Relaxed point defects in Li3TaO4 (C2/c)

Each is one defect in a periodic cell, named by the atoms that it adds and removes. Nearby atoms may have rearranged, and its site needn't be the most stable one. Unless it was free, the lattice is the bulk crystal's, which may come from another functional.

Ta in place of one O atom (Li48O63Ta17, charge -3), loosely relaxed in r2SCAN:
128
Lattice="-4.2656 0 -8.2578 8.4813 -8.4954 -0.0086 -8.4813 -8.4954 0.0086" pbc="T T T"
Li -6.26 -5.312 -7.361
O -4.235 -13.663 -7.335
Li -2.003 -13.709 -7.342
Li -0.132 -11.704 -7.269
O -4.217 -9.65 -7.315
O -8.529 -9.505 -7.298
Li -6.315 -9.531 -7.284
Li 2.082 -9.506 -7.278
Li 3.907 -7.678 -7.252
O 1.859 -7.405 -7.265
Ta -8.322 -7.331 -7.278
O -8.461 -5.457 -7.34
Li -6.579 -13.789 -7.198
O -2.22 -11.678 -7.193
O -6.231 -11.633 -7.208
Ta -4.105 -11.528 -7.249
O -0.04 -9.559 -7.201
Li -4.311 -7.648 -7.246
O -10.471 -7.496 -7.177
O -6.454 -7.49 -7.204
Ta -0.06 -7.401 -7.203
O -4.274 -5.113 -7.17
Ta -4.157 -3.055 -7.195
O -4.323 -1.145 -7.244
Li -10.658 -9.573 -7.085
Li -0.358 -3.342 -7.076
O -6.289 -3.168 -7.091
Li -2.142 -9.596 -7.05
O -0.143 -5.355 -7.011
O -2.112 -7.608 -6.939
O -2.29 -3.115 -6.939
Li -2.395 -5.133 -6.761
Li -4.373 -13.82 -5.353
Ta -2.291 -15.793 -5.253
O -2.028 -13.925 -5.263
O -4.38 -11.62 -5.332
O -8.605 -7.472 -5.311
O 4.318 -7.454 -5.343
O 2.077 -5.08 -5.277
Li 0.004 -13.782 -5.199
Li -1.942 -11.903 -5.186
O 0.066 -11.732 -5.175
Ta -6.58 -11.607 -5.22
O -6.399 -9.659 -5.178
Li -8.478 -9.538 -5.224
Li -0.034 -9.548 -5.182
Li -6.186 -7.67 -5.18
Li 2.162 -7.57 -5.211
O -4.444 -3.156 -5.175
O 0.019 -3.127 -5.167
Ta 1.954 -11.557 -5.138
O 2.039 -9.669 -5.101
Li -4.367 -9.52 -5.088
Li 4.123 -9.499 -5.076
O -4.184 -7.486 -5.101
O -0.223 -7.492 -5.129
Li -4.3 -5.31 -5.143
O -2.193 -9.538 -4.972
Ta -2.286 -7.351 -4.999
Li -0.024 -5.321 -5.035
O -6.39 -5.204 -5.027
Li -1.99 -3.336 -5.02
O -2.153 -0.906 -5.049
O -2.206 -5.452 -4.917
O -4.211 -13.777 -3.5
Li -4.309 -11.693 -3.495
O -2.105 -15.968 -3.262
Li -2.005 -13.819 -3.32
O -6.326 -11.706 -3.283
O 2.142 -7.384 -3.299
O 2.095 -11.837 -3.166
Li -6.55 -9.443 -3.158
Li -8.431 -7.501 -3.213
Li 4.183 -7.375 -3.181
O -2.189 -11.703 -3.077
Li 1.981 -9.359 -3.15
O -2.167 -7.701 -3.054
O -6.369 -7.362 -3.122
Li 0.08 -7.439 -3.123
Ta -6.22 -5.474 -3.074
Ta 2.284 -5.45 -3.079
Li -4.194 -3.188 -3.062
O -2.096 -3.02 -3.082
Ta -2.032 -1.131 -3.078
O 0.103 -13.841 -3.001
Li 0.032 -11.738 -2.996
Ta -2.016 -9.794 -3.031
O -4.162 -9.681 -2.952
O -0.141 -9.659 -2.994
O -8.613 -9.507 -3.011
O 4.375 -9.503 -3.026
O -4.364 -5.322 -2.975
O 0.19 -5.25 -2.984
Li -0.042 -3.22 -3.016
Li -4.262 -7.516 -2.924
Li -2.006 -5.099 -2.916
Li -3.457 -13.011 -2.012
Li 1.924 -3.049 -1.392
Li 1.89 -7.678 -1.334
O -2.006 -13.783 -1.12
O 1.96 -13.813 -1.118
Li 2.205 -11.634 -1.127
O -2.341 -9.754 -1.07
O -6.316 -9.594 -1.069
O 2.193 -9.576 -1.109
O 6.178 -9.348 -1.131
Li 6.333 -7.35 -1.08
Li -1.907 -7.193 -1.106
Ta -0.116 -13.962 -1.007
O -0.002 -11.826 -0.962
O 4.252 -11.47 -0.994
Ta -4.44 -9.822 -0.981
Ta 4.08 -9.521 -0.965
Li 0.2 -9.359 -1.025
O 0.037 -7.392 -0.992
O 3.885 -7.355 -1.036
O -1.928 -5.283 -1.035
Li -3.856 -5.014 -1.037
Li -2.084 -3.365 -0.958
Li 0.131 -0.901 -1.003
O -0.04 -15.842 -0.947
O -4.532 -11.776 -0.859
Li -1.975 -11.694 -0.86
O -4.307 -7.713 -0.94
Li -6.419 -7.569 -0.942
Ta 0.375 -5.452 -0.949
O 0.024 -3.235 -0.885
Ta 3.11 -5.423 -0.674

Ta in place of one O atom (Li48O63Ta17, charge +2, atomic moments summing to 0.6 μB), loosely relaxed in r2SCAN:
128
Lattice="-4.2656 0 -8.2578 8.4813 -8.4954 -0.0086 -8.4813 -8.4954 0.0086" pbc="T T T"
O -4.213 -13.686 -7.368
Li -4.243 -16.117 -7.319
Li -2.09 -13.775 -7.277
O -4.234 -9.656 -7.282
O -8.453 -9.429 -7.336
O -0.079 -9.418 -7.325
Li 2.242 -9.423 -7.34
O 1.997 -7.419 -7.25
Ta -8.325 -7.276 -7.257
O -8.46 -5.388 -7.288
O -0.005 -5.362 -7.287
Li -2.085 -5.202 -7.313
O -4.271 -5.094 -7.302
O -4.216 -1.121 -7.311
Li -6.383 -13.718 -7.218
Li -8.619 -11.85 -7.209
Li -0.167 -11.837 -7.203
O -2.228 -11.674 -7.211
Ta -4.144 -11.545 -7.236
Li -10.559 -9.538 -7.158
Li -6.354 -9.547 -7.209
Li -4.499 -7.514 -7.155
O -10.442 -7.428 -7.158
Ta 0.114 -7.224 -7.214
Li -6.366 -5.267 -7.172
O -2.213 -3.151 -7.164
Ta -4.081 -3.014 -7.238
O -6.203 -11.716 -7.138
Li -2.184 -9.528 -7.058
O -6.459 -7.411 -7.149
O -2.028 -7.415 -7.118
O -6.276 -3.073 -7.117
Li 2.55 -7.164 -5.509
O 4.418 -7.399 -5.374
O -4.328 -11.723 -5.266
Li -8.419 -9.581 -5.289
Li -0.075 -9.489 -5.321
O -8.586 -7.44 -5.279
O -0.191 -7.405 -5.271
Li -4.252 -5.243 -5.256
O -4.411 -3.092 -5.258
Ta -2.208 -15.752 -5.196
Li -4.222 -13.773 -5.163
Li -0.029 -13.79 -5.174
Li -2.05 -11.85 -5.208
O 0.087 -11.623 -5.225
Ta 1.975 -11.538 -5.183
Li 4.273 -9.425 -5.229
Li -6.2 -7.706 -5.167
O -4.176 -7.42 -5.209
Ta -2.3 -7.242 -5.161
Li -1.904 -3.359 -5.165
O 0.118 -3.21 -5.197
O -2.093 -13.876 -5.118
Ta -6.475 -11.616 -5.076
O -6.359 -9.707 -5.136
Li -4.312 -9.515 -5.075
O -2.115 -9.41 -5.062
O -2.173 -5.365 -5.108
O 2.119 -5.273 -5.062
O -6.38 -5.076 -5.082
O -2.132 -0.921 -5.083
O 2.085 -9.522 -5.046
Li -0.048 -5.243 -5.05
Li -0.239 -12.042 -3.35
O -2.067 -16.045 -3.213
O 2.079 -11.771 -3.181
O -6.329 -11.732 -3.186
O -2.062 -11.567 -3.171
Ta 2.13 -8.697 -3.221
Li -8.399 -7.473 -3.196
O -2.152 -7.534 -3.197
O -6.318 -7.335 -3.192
Li -4.211 -3.229 -3.189
O -2.18 -3.023 -3.161
Ta -1.943 -1.156 -3.152
Li -2.373 -13.659 -3.087
Li -4.26 -11.857 -3.139
Ta -1.982 -9.68 -3.117
O -8.575 -9.569 -3.05
Li -6.503 -9.446 -3.128
Li -0.227 -7.313 -3.124
Ta 2.222 -5.886 -3.126
Ta -6.213 -5.465 -3.11
O -4.344 -5.262 -3.068
Li -2.327 -5.05 -3.102
O -4.366 -13.91 -3.034
O 0.152 -13.849 -3.038
O -4.028 -9.545 -3.008
O -0.007 -9.362 -3.006
O 4.2 -9.327 -3.031
Li -4.226 -7.449 -3.029
O 0.122 -5.347 -3.007
Li 0.076 -3.207 -3.03
Li 4.516 -7.283 -2.882
Li 1.004 -10.697 -2.04
O 2.201 -9.36 -1.289
O 2.026 -13.845 -1.157
O 6.16 -9.523 -1.177
Li 2.172 -3.289 -1.227
O -2.005 -13.81 -1.109
O -6.211 -9.542 -1.113
O -2.186 -9.542 -1.139
Li 6.393 -7.433 -1.059
Li -2.168 -7.333 -1.139
O 1.958 -5.403 -1.143
O -2.036 -5.222 -1.103
Li -4.004 -5.15 -1.059
Li 4.341 -5.135 -1.08
Li 0.283 -0.892 -1.061
O 0.013 -15.846 -1.02
Ta -0.134 -13.968 -1.047
Li -2.165 -11.756 -0.963
O 0.027 -11.824 -0.978
O -4.223 -11.584 -0.997
O 4.203 -11.521 -1.002
Ta -4.348 -9.704 -1.025
Ta 4.168 -9.634 -0.985
O -4.205 -7.552 -0.956
Li -6.356 -7.484 -0.975
Ta -0.138 -5.382 -1.042
Li -2.175 -3.214 -0.975
O 4.264 -7.532 -0.9
O -0.14 -7.257 -0.87
O 0.004 -3.264 -0.945
Li 2.369 -12.015 -0.841
Li -0.265 -9.102 -0.843
Li 1.895 -7.372 -0.715

Ta in place of one O atom (Li48O63Ta17, charge +4, atomic moments summing to 0.8 μB), loosely relaxed in r2SCAN:
128
Lattice="-4.2656 0 -8.2578 8.4813 -8.4954 -0.0086 -8.4813 -8.4954 0.0086" pbc="T T T"
O -0.144 -5.429 -7.373
Li -2.08 -13.827 -7.319
O -4.296 -13.703 -7.314
O -4.27 -9.76 -7.343
O -8.53 -9.513 -7.35
Li 2.176 -9.545 -7.326
O -0.004 -9.401 -7.329
O -8.523 -5.46 -7.315
O -4.241 -5.23 -7.316
O -4.278 -1.184 -7.298
Li -4.433 -16.136 -7.227
Li -0.191 -11.945 -7.232
O -2.185 -11.735 -7.176
Li -10.662 -9.568 -7.152
Li -2.187 -9.552 -7.163
Li -4.505 -7.701 -7.236
O -6.54 -7.476 -7.19
Ta -8.428 -7.334 -7.243
O -2.27 -3.207 -7.161
Ta -4.143 -3.053 -7.226
Li -6.314 -13.829 -7.069
O -6.27 -11.65 -7.129
Ta -4.037 -11.67 -7.12
Li -8.772 -11.648 -7.137
O -10.533 -7.491 -7.143
O -2.021 -7.464 -7.1
Ta 0.115 -7.452 -7.109
O 1.981 -7.41 -7.143
Li -6.461 -5.346 -7.092
Li -2.205 -5.235 -7.072
O -6.269 -3.237 -7.142
Li -6.55 -9.396 -6.967
O -8.655 -7.487 -5.283
O -4.411 -3.223 -5.266
Ta -2.3 -15.836 -5.173
Li -4.257 -13.874 -5.227
Li -1.891 -11.936 -5.154
O -4.389 -11.72 -5.228
O 0.063 -11.703 -5.236
Ta -6.569 -11.557 -5.167
Ta 1.941 -11.566 -5.179
Li -8.559 -9.556 -5.196
Li -0.031 -9.635 -5.187
Li 2.324 -7.705 -5.175
O -4.229 -7.46 -5.22
O 4.297 -7.469 -5.214
O -0.154 -7.399 -5.209
Ta -2.368 -7.318 -5.153
Li -4.327 -5.312 -5.237
O 0.04 -3.235 -5.204
O -2.168 -13.95 -5.149
Li -0.077 -13.79 -5.117
O -6.442 -9.669 -5.092
O 2.059 -9.685 -5.136
Li -4.392 -9.504 -5.072
Li 4.159 -9.546 -5.104
O -2.164 -9.436 -5.098
Li -6.281 -7.572 -5.141
O -2.204 -5.429 -5.082
O -6.434 -5.22 -5.063
Li -0.213 -5.226 -5.06
O 2.131 -5.187 -5.134
Li -2.055 -3.35 -5.133
O -2.175 -0.984 -5.066
Li -4.242 -11.702 -3.293
O -2.137 -16.09 -3.214
Li -2.114 -13.68 -3.223
O -6.383 -11.849 -3.224
O 2.082 -11.828 -3.206
O -2.141 -11.611 -3.177
Ta -2.024 -9.717 -3.158
O -2.17 -7.597 -3.202
Li -8.476 -7.522 -3.186
Li -0.002 -7.547 -3.158
O 2.103 -7.382 -3.159
Ta 2.101 -5.52 -3.214
Li -4.24 -3.274 -3.207
Li -6.603 -9.372 -3.117
Li 1.963 -9.428 -3.131
Li 4.196 -7.55 -3.134
O -6.422 -7.342 -3.134
Ta -6.281 -5.464 -3.109
Li -2.43 -5.129 -3.098
O -2.15 -3.113 -3.118
Ta -2 -1.229 -3.11
O -4.351 -13.856 -3.032
O 0.035 -13.805 -3.005
Li -0.007 -11.687 -3.022
O -8.613 -9.592 -3.036
O -4.176 -9.622 -3.029
O -0.142 -9.585 -3.035
O 4.32 -9.566 -3.008
Li -4.325 -7.465 -3.014
O -4.41 -5.338 -3.019
Li -0.033 -3.201 -3.003
O 0.177 -5.342 -2.932
Li -2.265 -11.959 -1.265
O -2.142 -13.865 -1.166
O -2.352 -9.522 -1.201
Li 1.996 -3.149 -1.249
O 1.877 -13.804 -1.131
Li 2.082 -11.701 -1.14
Ta -4.452 -9.701 -1.073
Ta 4.112 -9.742 -1.078
O -6.325 -9.61 -1.106
O 2.238 -9.546 -1.08
O 6.188 -9.544 -1.135
Li 0.386 -9.242 -1.122
Li -2.202 -7.506 -1.144
Li 6.369 -7.515 -1.134
O -2.091 -5.374 -1.092
Ta 4.177 -5.275 -1.068
O -0.081 -15.838 -0.973
Ta -0.164 -13.961 -1.049
O -4.291 -11.69 -1.009
O 4.193 -11.596 -0.987
O -4.344 -7.649 -0.961
Li -6.479 -7.53 -0.966
O 0.031 -7.336 -0.973
Ta -0.251 -5.473 -0.958
Li -4.119 -5.133 -1.038
Li -2.199 -3.26 -0.956
Li 0.14 -0.867 -1.041
O -0.146 -11.834 -0.891
Li 2.088 -7.539 -0.911
O 4.225 -7.437 -0.923
O -0.01 -3.402 -0.944
Li -1.281 -10.453 -0.244

Ta in place of one O atom (Li48O63Ta17, charge +6, atomic moments summing to 0.4 μB), loosely relaxed in r2SCAN:
128
Lattice="-4.2656 0 -8.2578 8.4813 -8.4954 -0.0086 -8.4813 -8.4954 0.0086" pbc="T T T"
O -8.531 -9.538 -7.356
O -0.014 -9.361 -7.356
O -0.117 -5.392 -7.37
Li -2.049 -13.82 -7.258
O -4.283 -13.702 -7.299
O -4.26 -9.756 -7.313
Li 2.171 -9.541 -7.336
O -8.528 -5.476 -7.308
O -4.261 -5.242 -7.338
O -4.279 -1.196 -7.317
Li -4.43 -16.152 -7.222
Li -0.184 -11.965 -7.227
O -2.179 -11.736 -7.165
Li -2.181 -9.541 -7.164
Li -4.507 -7.678 -7.236
O -6.547 -7.491 -7.198
O 1.968 -7.396 -7.171
Ta -8.433 -7.346 -7.215
O -6.275 -3.238 -7.155
O -2.275 -3.226 -7.19
Ta -4.151 -3.065 -7.235
Li -6.272 -13.848 -7.057
Li -8.787 -11.652 -7.122
O -6.268 -11.654 -7.105
Ta -4.025 -11.654 -7.093
Li -10.669 -9.582 -7.142
O -10.534 -7.502 -7.137
O -2.014 -7.427 -7.103
Ta 0.101 -7.434 -7.081
Li -6.479 -5.353 -7.093
Li -2.207 -5.238 -7.056
Li -6.563 -9.389 -6.957
Li -4.213 -13.878 -5.268
O -8.654 -7.493 -5.274
Li -4.322 -5.316 -5.264
O -4.409 -3.226 -5.279
Ta -2.31 -15.846 -5.163
Li -1.868 -11.938 -5.16
O -4.411 -11.754 -5.211
O 0.071 -11.707 -5.243
Ta 1.946 -11.553 -5.193
Ta -6.568 -11.523 -5.17
Li -8.58 -9.561 -5.182
Li -0.03 -9.643 -5.19
Li 2.329 -7.73 -5.188
O -4.236 -7.459 -5.217
O 4.288 -7.454 -5.209
O -0.153 -7.383 -5.2
O 2.079 -5.245 -5.153
O 0.045 -3.226 -5.188
O -2.163 -13.955 -5.15
Li -0.071 -13.789 -5.136
O -6.45 -9.658 -5.072
O 2.057 -9.678 -5.145
Li 4.161 -9.552 -5.108
Li -4.386 -9.487 -5.069
O -2.159 -9.431 -5.112
Li -6.28 -7.568 -5.146
Ta -2.381 -7.314 -5.143
O -2.217 -5.426 -5.081
O -6.431 -5.232 -5.084
Li -0.261 -5.194 -5.067
Li -2.086 -3.336 -5.133
O -2.184 -0.982 -5.059
Li -1.99 -13.666 -3.263
Li -4.231 -11.708 -3.292
Ta 2.078 -5.513 -3.298
O -2.143 -16.073 -3.201
O -6.374 -11.911 -3.21
O 2.085 -11.837 -3.215
O -2.131 -11.625 -3.2
Ta -2.021 -9.727 -3.181
O -2.182 -7.617 -3.198
Li -8.485 -7.516 -3.182
Ta -6.268 -5.461 -3.165
Li -4.244 -3.276 -3.225
Li 1.971 -9.425 -3.13
Li -6.622 -9.333 -3.11
Li -0.014 -7.555 -3.141
Li 4.179 -7.549 -3.132
O 2.106 -7.366 -3.13
O -6.427 -7.336 -3.125
Li -2.461 -5.118 -3.112
O -2.161 -3.107 -3.107
Ta -2.009 -1.224 -3.107
O -4.417 -13.862 -2.959
O 0.041 -13.791 -2.979
Li 0.013 -11.677 -3.047
O -4.179 -9.651 -3.027
O -8.623 -9.591 -3.022
O -0.144 -9.591 -3.04
O 4.31 -9.56 -3.003
Li -4.326 -7.462 -3.03
O -4.41 -5.345 -3.031
Li -0.064 -3.204 -3.012
O 0.169 -5.345 -2.928
Li -2.162 -11.865 -1.309
O -2.362 -9.59 -1.207
Li 1.938 -3.087 -1.245
O -2.171 -13.809 -1.131
O 1.922 -13.81 -1.113
Li 2.078 -11.68 -1.144
Ta 4.107 -9.781 -1.081
Ta -4.448 -9.661 -1.076
O -6.317 -9.643 -1.12
O 2.24 -9.534 -1.074
O 6.16 -9.524 -1.129
Li 0.383 -9.244 -1.137
Li 6.422 -7.555 -1.115
Li -2.217 -7.543 -1.141
O -2.151 -5.397 -1.088
O -0.083 -15.815 -0.964
Ta -0.012 -13.947 -1.02
O -4.274 -11.798 -1.014
O 4.174 -11.617 -0.99
O -4.349 -7.682 -0.969
Li -6.461 -7.549 -0.966
O 0.029 -7.331 -0.987
Ta -0.328 -5.478 -0.974
Ta 4.413 -5.258 -1.043
Li -4.158 -5.152 -1.037
O -0.007 -3.436 -0.966
Li -2.225 -3.262 -0.957
Li 0.13 -0.868 -1.041
O -0.146 -11.841 -0.87
Li 2.051 -7.577 -0.901
O 4.187 -7.274 -0.941
Li -1.261 -10.426 -0.203

Ta in place of one O atom (Li48O63Ta17, charge -2, atomic moments summing to 0.7 μB), loosely relaxed in r2SCAN:
128
Lattice="-4.2656 0 -8.2578 8.4813 -8.4954 -0.0086 -8.4813 -8.4954 0.0086" pbc="T T T"
Ta -0.087 -7.298 -7.355
Li -2.033 -13.753 -7.33
O -4.299 -13.701 -7.3
Li -0.152 -11.768 -7.268
O -4.234 -9.699 -7.254
O -8.485 -9.484 -7.316
O -0.054 -9.506 -7.316
Li 2.06 -9.455 -7.26
O -8.473 -5.446 -7.318
Li -6.306 -5.299 -7.279
O -2.229 -11.724 -7.164
Ta -4.11 -11.58 -7.164
Li -6.305 -9.519 -7.203
Li -4.34 -7.651 -7.194
Li 3.846 -7.634 -7.202
O -10.477 -7.479 -7.173
O -6.455 -7.473 -7.166
O 1.866 -7.394 -7.241
Ta -8.323 -7.323 -7.236
O -4.213 -5.132 -7.235
Ta -4.167 -3.04 -7.199
O -4.325 -1.14 -7.24
Li -6.5 -13.851 -7.065
Li -8.793 -11.808 -7.126
O -6.248 -11.672 -7.119
Li -10.654 -9.572 -7.147
Li -2.141 -9.587 -7.095
O -0.168 -5.251 -7.097
Li -2.186 -5.158 -7.051
O -6.297 -3.202 -7.101
O -2.278 -3.109 -7.098
O -2.139 -7.58 -7.034
Li -0.024 -9.467 -5.289
O -8.612 -7.477 -5.294
O 4.29 -7.434 -5.255
Ta -2.315 -15.843 -5.246
O -2.098 -13.96 -5.159
Li -0.025 -13.778 -5.175
O -4.379 -11.697 -5.234
O 0.058 -11.731 -5.219
Ta -6.604 -11.644 -5.152
Li -8.472 -9.555 -5.223
O -0.229 -7.387 -5.209
Li 2.001 -7.42 -5.182
Li -4.284 -5.314 -5.21
O -4.446 -3.183 -5.209
O 0.01 -3.136 -5.184
Li -4.371 -13.813 -5.078
Li -1.926 -11.926 -5.138
Ta 1.934 -11.552 -5.145
O -6.387 -9.703 -5.11
O 2.021 -9.669 -5.106
Li -4.341 -9.503 -5.071
Li 4.076 -9.495 -5.084
Li -6.182 -7.68 -5.139
O -4.183 -7.472 -5.134
Ta -2.275 -7.293 -5.095
Li -0.074 -5.314 -5.068
O 2.074 -5.134 -5.128
Li -1.999 -3.384 -5.108
O -2.156 -0.931 -5.092
O -2.15 -9.467 -5.022
O -2.238 -5.401 -5.048
O -6.415 -5.213 -5.031
Li -4.49 -11.559 -3.352
O -2.084 -16.038 -3.264
Li -1.876 -14.105 -3.237
O 2.061 -11.852 -3.173
O -6.403 -11.737 -3.174
O -2.025 -11.577 -3.178
Li -8.428 -7.55 -3.202
Li 4.062 -7.467 -3.193
Li 0.047 -7.433 -3.188
O 2.049 -7.34 -3.213
Ta -1.953 -9.682 -3.083
O 4.373 -9.593 -3.068
Li -6.591 -9.467 -3.105
Li 1.901 -9.304 -3.129
O -2.143 -7.606 -3.123
O -6.389 -7.368 -3.112
Ta -6.252 -5.48 -3.082
Li -4.198 -3.236 -3.126
O -2.111 -3.074 -3.143
Ta -2.025 -1.193 -3.114
O 0.063 -13.851 -2.985
O -4.295 -13.747 -3.05
Li -0.006 -11.718 -2.991
O -4.122 -9.619 -2.978
O -0.087 -9.555 -3.012
O -8.61 -9.548 -3.03
Li -4.254 -7.467 -2.991
O -4.391 -5.338 -2.986
O -0.003 -5.251 -3.029
Li -2.08 -5.119 -3.007
Li -0.05 -3.207 -2.979
Ta 2.096 -5.417 -2.878
Li -3.051 -12.643 -2.262
O -2.099 -13.828 -1.158
O 6.229 -9.519 -1.153
O 4.235 -7.584 -1.209
O 1.905 -13.826 -1.113
Li 2.147 -11.669 -1.124
O -6.263 -9.596 -1.055
O -2.257 -9.622 -1.098
O 2.202 -9.583 -1.103
Li 1.988 -7.574 -1.143
Li 6.329 -7.489 -1.061
Li -2.031 -7.327 -1.103
O -1.966 -5.303 -1.065
Li -3.913 -5.056 -1.052
Li 2.009 -3.125 -1.145
Ta -0.164 -13.965 -0.984
O -4.242 -11.689 -0.982
O 4.227 -11.556 -1.028
Ta -4.374 -9.737 -1.014
Ta 4.096 -9.627 -1.035
Li 0.193 -9.365 -0.993
Ta 0.079 -5.48 -1.001
Li -2.139 -3.304 -0.962
Li 0.083 -0.914 -1.006
O -0.068 -15.847 -0.939
O -0.051 -11.837 -0.899
O -4.256 -7.654 -0.94
Li -6.448 -7.549 -0.94
O 0.001 -7.383 -0.925
Ta 3.948 -5.485 -0.938
O -0.009 -3.261 -0.889
Li -2.009 -11.53 -0.715

Ta in place of one Li atom (Li47O64Ta17, charge +4), loosely relaxed in r2SCAN:
128
Lattice="-4.2656 0 -8.2578 8.4813 -8.4954 -0.0086 -8.4813 -8.4954 0.0086" pbc="T T T"
Li -2.076 -13.74 -7.358
O -4.286 -13.959 -7.339
O -4.217 -9.653 -7.275
Li 2.034 -9.632 -7.34
Li -6.34 -9.512 -7.307
O -8.532 -9.382 -7.314
O 0.032 -9.416 -7.326
Ta -8.309 -7.308 -7.281
O -8.541 -5.437 -7.268
O 0.049 -5.424 -7.289
Li -2.069 -5.241 -7.31
O -4.214 -5.095 -7.299
O -4.28 -1.009 -7.297
Ta -4.364 -16.04 -7.233
Li -8.682 -11.87 -7.22
Li -0.229 -11.896 -7.227
O -2.269 -11.741 -7.19
Ta -4.132 -11.493 -7.18
Li -4.423 -7.615 -7.222
O 2.151 -7.466 -7.174
O -6.471 -7.404 -7.178
Ta 0.051 -7.297 -7.244
Ta -4.113 -3.108 -7.202
O -2.243 -3.119 -7.153
Li -6.422 -13.718 -7.148
O -6.21 -11.728 -7.132
Li -10.527 -9.596 -7.069
Li -2.101 -9.555 -7.134
O -10.77 -7.466 -7.123
O -1.932 -7.422 -7.141
Li -6.383 -5.259 -7.138
O -6.234 -3.147 -7.12
O -4.363 -11.705 -5.26
O -8.701 -7.447 -5.293
O -0.078 -7.446 -5.269
O 4.296 -7.423 -5.284
O -4.378 -3.133 -5.252
Li -1.964 -11.851 -5.163
O 0.074 -11.675 -5.221
Ta 1.952 -11.526 -5.155
Li -8.498 -9.576 -5.237
Li -0.032 -9.555 -5.245
Li -6.119 -7.639 -5.161
O -4.119 -7.421 -5.241
Li -4.222 -5.306 -5.235
Li -1.938 -3.401 -5.153
O 0.082 -3.176 -5.236
O -2.173 -13.902 -5.092
Li -4.246 -13.724 -5.129
Li -0.054 -13.706 -5.136
Ta -6.53 -11.545 -5.147
O -6.376 -9.661 -5.144
O 2.082 -9.65 -5.083
O -2.123 -9.414 -5.055
Ta -2.25 -7.291 -5.116
O -2.118 -5.412 -5.126
Li -0.05 -5.252 -5.076
O -6.368 -5.165 -5.084
O 2.094 -5.18 -5.06
Ta -2.16 -15.769 -5.035
Li -4.286 -9.482 -5.039
Li 2.031 -7.663 -5.038
O -2.192 -0.9 -5.036
Li 4.145 -9.57 -4.933
O -2.147 -16.031 -3.152
O -6.356 -11.793 -3.197
O 2.103 -11.833 -3.194
Li -4.202 -11.714 -3.171
Li -8.336 -7.564 -3.192
O -2.098 -7.541 -3.182
Li 0.05 -7.495 -3.151
O -6.346 -7.337 -3.177
Li -4.188 -3.261 -3.162
O 0.086 -13.852 -3.07
O -4.345 -13.805 -3.051
Li -2.374 -13.552 -3.102
O -2.102 -11.576 -3.136
Li -0.001 -11.625 -3.101
Ta -1.978 -9.699 -3.082
O -8.595 -9.553 -3.074
Li -6.492 -9.401 -3.129
Li 1.921 -9.387 -3.059
O 2.121 -7.323 -3.113
Ta -6.183 -5.448 -3.132
Ta 2.258 -5.436 -3.096
O -4.32 -5.318 -3.058
Li -2.28 -5.126 -3.091
O -2.108 -3.112 -3.15
Ta -1.997 -1.251 -3.085
O -0.1 -9.56 -3.009
O -4.117 -9.542 -2.998
O 4.361 -9.545 -2.99
Li -4.224 -7.447 -3.008
O 0.114 -5.285 -2.991
Li 0.001 -3.207 -3.04
Li 4.178 -7.446 -2.946
Ta -0.169 -13.819 -1.18
O 1.947 -13.826 -1.179
Li 6.262 -7.424 -1.219
Li 0.23 -1.129 -1.161
O -2.038 -13.826 -1.118
Li 2.134 -11.713 -1.116
O -6.271 -9.56 -1.106
O 2.219 -9.555 -1.056
O 6.232 -9.561 -1.14
O -2.267 -9.538 -1.114
Li -6.349 -7.502 -1.101
Li -2.087 -7.43 -1.143
Ta -0.134 -5.421 -1.056
O -2.011 -5.29 -1.051
O 1.992 -5.266 -1.124
Li 2.123 -3.193 -1.125
O -4.259 -11.579 -0.962
O 4.214 -11.597 -0.977
Ta -4.396 -9.708 -1.043
Ta 4.095 -9.721 -1.033
Li 0.199 -9.305 -1.034
Li 2.056 -7.477 -0.975
Li -4.044 -5.115 -1.034
Li 4.395 -5.116 -1.045
O -0.013 -15.851 -0.939
O -0.034 -11.881 -0.908
Li -2.221 -11.713 -0.934
O 4.266 -7.557 -0.931
O -4.28 -7.541 -0.937
O -0.006 -7.293 -0.94
Li -2.182 -3.248 -0.93
O -0.008 -3.246 -0.916
